Relaxed structures from a DFT study of a vacancy of C next to interstitial H in SiC (P63mc); 4H polytype, on the C site with 4 Si at 1.89 Å

They can include metastable forms, forms that only their symmetry keeps from distorting, and reference structures, such as a clean host or a free molecule. Many lattices were held, and may come from another functional. Learned potentials proposed many of the starting structures, and made any amorphous part.

A supercell with the defect (79 C, 1 H and 80 Si atoms, charge +1), relaxed in r2SCAN:
160
Lattice="-6.1558 10.6622 0 7.6948 -2.6655 -10.0772 -12.3116 -5.3311 0" pbc="T T T"
Si -0.002 -5.332 -10.076
Si 1.548 -2.669 -10.074
Si -3.072 -0.003 -10.065
Si 0.024 -0.013 -10.05
Si 3.089 -0.007 -10.074
Si -1.521 2.655 -10.053
Si 1.563 2.652 -10.051
Si 0.008 5.327 -10.062
Si 3.08 5.326 -10.076
C -6.169 -5.326 -8.211
C -3.089 -5.323 -8.201
C -7.696 -2.662 -8.192
C -4.627 -2.65 -8.212
C -1.532 -2.659 -8.205
C 1.541 -2.67 -8.186
C 4.619 -2.67 -8.19
C -9.235 0.003 -8.188
C -6.16 0.01 -8.192
C -3.078 0.002 -8.181
C 0.007 -0.005 -8.171
C 3.078 -0.002 -8.188
C -10.774 2.657 -8.208
C -7.699 2.676 -8.183
C -4.612 2.67 -8.195
C -1.542 2.667 -8.176
C 1.546 2.661 -8.172
C -6.162 5.33 -8.182
C -3.078 5.323 -8.194
C 0 5.332 -8.177
Si -4.644 -6.229 -7.616
Si -0.001 -3.553 -7.559
Si -6.16 -3.549 -7.577
Si -3.085 -3.524 -7.615
Si -7.697 -0.884 -7.561
Si -4.624 -0.877 -7.565
Si -1.539 -0.89 -7.553
Si 4.611 -0.892 -7.567
Si -9.237 1.779 -7.56
Si -6.159 1.785 -7.559
Si -3.079 1.777 -7.551
Si 3.082 1.774 -7.553
Si -4.619 4.442 -7.556
Si 1.54 4.442 -7.551
Si -7.709 4.452 -7.564
Si -3.076 7.105 -7.56
Si 0.002 7.109 -7.555
Si 1.543 -0.893 -7.55
Si 0.003 1.774 -7.548
Si -1.538 4.443 -7.549
C -7.711 -6.221 -5.673
C -9.236 -3.555 -5.66
C -6.164 -3.547 -5.677
C -3.097 -3.499 -5.731
C -10.773 -0.886 -5.658
C -7.699 -0.881 -5.665
C -4.629 -0.869 -5.671
C -1.544 -0.9 -5.655
C 1.535 -0.894 -5.658
C -12.304 1.787 -5.655
C -9.236 1.786 -5.663
C -6.166 1.797 -5.663
C -3.079 1.777 -5.659
C -0.003 1.772 -5.657
C -10.828 4.432 -5.734
C -4.63 4.443 -5.66
C -1.54 4.446 -5.657
C -6.161 7.105 -5.662
C -3.078 7.105 -5.665
C -7.745 4.475 -5.619
Si -9.34 5.393 -5.266
Si -6.187 -5.326 -5.073
Si -4.637 -2.638 -5.072
Si -7.703 -2.658 -5.046
Si -1.545 -2.683 -5.043
Si -12.308 0.008 -5.037
Si -9.236 0.006 -5.04
Si -6.164 0.014 -5.043
Si -3.078 -0.002 -5.039
Si -0.004 -0.009 -5.037
Si 3.069 -0.001 -5.042
Si -10.763 2.682 -5.043
Si -7.708 2.675 -5.028
Si -4.615 2.665 -5.036
Si -1.537 2.667 -5.037
Si 1.537 2.665 -5.039
Si -6.163 5.338 -5.024
Si -3.08 5.331 -5.037
Si -4.616 7.992 -5.039
Si -1.538 7.998 -5.041
H -9.894 5.703 -3.82
C -9.241 -5.336 -3.154
C -10.774 -2.671 -3.152
C -7.7 -2.661 -3.154
C -4.621 -2.648 -3.171
C -12.29 0.027 -3.15
C -9.227 0.011 -3.151
C -6.149 0.002 -3.154
C -3.068 -0.02 -3.151
C -0.012 -0.033 -3.15
C -13.84 2.672 -3.152
C -1.526 2.665 -3.15
C -12.335 5.33 -3.173
C -3.066 5.328 -3.15
C -4.591 2.648 -3.149
C -7.658 2.661 -3.143
C -10.711 2.76 -3.147
C -6.128 5.3 -3.139
C -7.739 7.893 -3.148
C -4.616 7.981 -3.15
Si -10.783 -4.456 -2.522
Si -7.723 -4.433 -2.519
Si -12.301 -1.766 -2.524
Si -9.24 -1.773 -2.522
Si -6.175 -1.764 -2.517
Si -3.069 -1.797 -2.515
Si -13.842 0.895 -2.523
Si -10.743 0.929 -2.52
Si -7.685 0.885 -2.512
Si -4.601 0.875 -2.517
Si -1.534 0.88 -2.523
Si -6.113 3.53 -2.509
Si -15.389 3.551 -2.518
Si -12.299 3.561 -2.516
Si -3.063 3.55 -2.521
Si -4.6 6.211 -2.51
Si -10.897 6.29 -2.54
Si -6.17 8.836 -2.519
Si -9.11 3.609 -2.428
Si -7.676 6.084 -2.428
C -10.751 6.205 -0.667
C -10.773 -4.446 -0.629
C -12.308 -1.771 -0.632
C -9.23 -1.776 -0.629
C -6.151 -1.784 -0.625
C -13.849 0.894 -0.632
C -10.763 0.898 -0.63
C -7.681 0.886 -0.623
C -4.608 0.88 -0.623
C -1.535 0.885 -0.63
C -9.211 3.539 -0.567
C -6.143 3.546 -0.615
C -15.389 3.556 -0.623
C -12.303 3.553 -0.625
C -3.075 3.554 -0.63
C -13.848 6.219 -0.627
C -7.67 6.208 -0.567
C -4.609 6.215 -0.619
C -9.225 8.875 -0.624
C -6.157 8.871 -0.629
Si -10.773 -2.665 -0.017
Si -15.383 -0.001 -0.003
Si -12.312 0.009 -0.019
Si -9.224 0.005 -0.011
Si -3.07 -0.005 -0.001
Si -13.851 2.667 -0.003
Si -1.539 2.667 -0.018
Si -15.392 5.332 -0.001
Si -12.312 5.321 -0.006
Si -10.762 7.999 -0.005
Si -6.156 10.651 -0.016
